Relaxed structures from a DFT study of ring-C5 adsorbed on Ru(10-15)

They can include metastable forms and reference structures, such as a clean host or a free molecule. Learned potentials proposed many of the starting structures, and made any amorphous part.

A slab (C5Ru80), relaxed in rev-vdW-DF2 with the first 40 atoms held:
85
Lattice="12.5651 0 0 -1.1695 10.7792 0 0 0 22.5" pbc="T T F"
Ru 6.883 0.747 6
Ru 6.591 3.442 6
Ru 6.299 6.136 6
Ru 6.006 8.831 6
Ru 0.308 0.034 6.134
Ru 0.016 2.728 6.134
Ru -0.276 5.423 6.134
Ru -0.569 8.118 6.134
Ru 4.544 1.856 6.804
Ru 4.252 4.551 6.804
Ru 3.96 7.246 6.804
Ru 3.667 9.941 6.804
Ru 10.535 1.143 6.937
Ru 10.242 3.838 6.937
Ru 9.95 6.533 6.937
Ru 9.657 9.227 6.937
Ru 2.498 0.271 7.607
Ru 2.205 2.966 7.607
Ru 1.913 5.661 7.607
Ru 1.621 8.355 7.607
Ru 8.196 2.252 7.741
Ru 7.903 4.947 7.741
Ru 7.611 7.642 7.741
Ru 7.318 10.337 7.741
Ru 0.159 1.381 8.411
Ru -0.134 4.075 8.411
Ru -0.426 6.77 8.411
Ru -0.718 9.465 8.411
Ru 6.149 0.667 8.544
Ru 5.857 3.362 8.544
Ru 5.564 6.057 8.544
Ru 5.272 8.752 8.544
Ru 10.385 2.49 9.214
Ru 10.092 5.185 9.214
Ru 9.8 7.88 9.214
Ru 9.508 10.574 9.214
Ru 3.81 1.777 9.348
Ru 3.518 4.471 9.348
Ru 3.225 7.166 9.348
Ru 2.933 9.861 9.348
Ru 8.339 0.908 10.011
Ru 8.047 3.596 10.011
Ru 7.74 6.295 10.005
Ru 7.448 8.984 10.007
Ru 1.772 0.199 10.115
Ru 1.466 2.886 10.127
Ru 1.19 5.574 10.116
Ru 0.884 8.276 10.124
Ru 6.003 2.018 10.801
Ru 5.692 4.695 10.785
Ru 5.43 7.408 10.817
Ru 5.108 10.106 10.784
Ru 11.404 6.66 10.929
Ru 11.106 9.414 10.929
Ru 11.966 1.282 10.981
Ru 11.67 4.009 10.98
Ru 3.939 0.427 11.647
Ru 3.627 3.127 11.647
Ru 3.362 5.81 11.643
Ru 3.045 8.514 11.645
Ru 9.632 2.408 11.732
Ru 9.34 5.083 11.695
Ru 9.072 7.798 11.719
Ru 8.752 10.512 11.697
Ru 1.578 1.542 12.341
Ru 1.283 4.223 12.343
Ru 1.033 6.872 12.324
Ru 0.73 9.68 12.324
Ru 7.548 0.839 12.472
Ru 7.26 3.499 12.472
Ru 6.991 6.197 12.576
Ru 6.693 8.922 12.57
Ru 11.923 2.658 13.122
Ru 11.472 8.06 13.069
Ru 5.314 1.943 13.232
Ru 5.04 4.647 13.234
Ru 11.435 5.39 13.196
Ru 4.704 7.331 13.241
Ru 4.451 10.014 13.231
Ru 10.869 10.665 13.196
C 8.576 7.002 13.646
C 8.419 8.49 13.641
C 9.953 6.679 14.101
C 9.697 9.096 14.098
C 10.43 7.952 14.652

A slab (C5Ru80), relaxed in rev-vdW-DF2 with the first 40 atoms held:
85
Lattice="12.5651 0 0 -1.1695 10.7792 0 0 0 22.5" pbc="T T F"
Ru 6.883 0.747 6
Ru 6.591 3.442 6
Ru 6.299 6.136 6
Ru 6.006 8.831 6
Ru 0.308 0.034 6.134
Ru 0.016 2.728 6.134
Ru -0.276 5.423 6.134
Ru -0.569 8.118 6.134
Ru 4.544 1.856 6.804
Ru 4.252 4.551 6.804
Ru 3.96 7.246 6.804
Ru 3.667 9.941 6.804
Ru 10.535 1.143 6.937
Ru 10.242 3.838 6.937
Ru 9.95 6.533 6.937
Ru 9.657 9.227 6.937
Ru 2.498 0.271 7.607
Ru 2.205 2.966 7.607
Ru 1.913 5.661 7.607
Ru 1.621 8.355 7.607
Ru 8.196 2.252 7.741
Ru 7.903 4.947 7.741
Ru 7.611 7.642 7.741
Ru 7.318 10.337 7.741
Ru 0.159 1.381 8.411
Ru -0.134 4.075 8.411
Ru -0.426 6.77 8.411
Ru -0.718 9.465 8.411
Ru 6.149 0.667 8.544
Ru 5.857 3.362 8.544
Ru 5.564 6.057 8.544
Ru 5.272 8.752 8.544
Ru 10.385 2.49 9.214
Ru 10.092 5.185 9.214
Ru 9.8 7.88 9.214
Ru 9.508 10.574 9.214
Ru 3.81 1.777 9.348
Ru 3.518 4.471 9.348
Ru 3.225 7.166 9.348
Ru 2.933 9.861 9.348
Ru 8.044 3.599 9.932
Ru 8.337 0.89 10.024
Ru 7.749 6.309 10.025
Ru 7.471 8.99 10.024
Ru 1.772 0.191 10.114
Ru 1.472 2.889 10.131
Ru 1.182 5.578 10.132
Ru 0.899 8.276 10.114
Ru 5.974 1.958 10.78
Ru 5.67 4.763 10.779
Ru 5.415 7.408 10.8
Ru 5.122 10.095 10.801
Ru 11.688 3.995 10.95
Ru 11.094 9.383 10.937
Ru 11.978 1.306 10.952
Ru 11.395 6.682 10.953
Ru 3.632 3.128 11.646
Ru 3.942 0.425 11.671
Ru 9.613 2.394 11.707
Ru 9.317 5.113 11.706
Ru 3.348 5.813 11.68
Ru 9.054 7.816 11.743
Ru 3.066 8.514 11.685
Ru 8.765 10.476 11.743
Ru 1.613 1.52 12.335
Ru 7.165 3.506 12.324
Ru 1.022 6.95 12.335
Ru 0.696 9.616 12.328
Ru 1.266 4.22 12.367
Ru 6.696 8.908 12.479
Ru 7.635 0.879 12.628
Ru 7.064 6.174 12.627
Ru 11.815 2.632 13.114
Ru 11.518 5.35 13.115
Ru 11.322 8.06 13.093
Ru 11.033 10.724 13.094
Ru 4.757 7.343 13.238
Ru 4.47 10.02 13.239
Ru 5.29 1.956 13.258
Ru 5.003 4.617 13.261
C 9.881 3.045 13.74
C 9.719 4.538 13.741
C 8.534 2.428 13.89
C 8.271 4.854 13.891
C 7.645 3.559 14.225
